Relaxed crystal structures

Mn7PtN2 (P4/mmm), relaxed in r2SCAN:
{"group": "P4/mmm", "cell": {"a": 4.002, "c": 7.886}, "sites": [["Mn", "1a", 0, 0, 0], ["Mn", "1b", 0, 0, 0.5], ["Mn", "1c", 0.5, 0.5, 0], ["Mn", "4i", 0, 0.5, 0.2568], ["Pt", "1d", 0.5, 0.5, 0.5], ["N", "2g", 0, 0, 0.2505]]}

Mn7SnN2 (P4/mmm), relaxed in r2SCAN:
{"group": "P4/mmm", "cell": {"a": 4.038, "c": 8.062}, "sites": [["Mn", "1a", 0, 0, 0], ["Mn", "1b", 0, 0, 0.5], ["Mn", "1c", 0.5, 0.5, 0], ["Mn", "4i", 0, 0.5, 0.2353], ["Sn", "1d", 0.5, 0.5, 0.5], ["N", "2g", 0, 0, 0.2442]]}
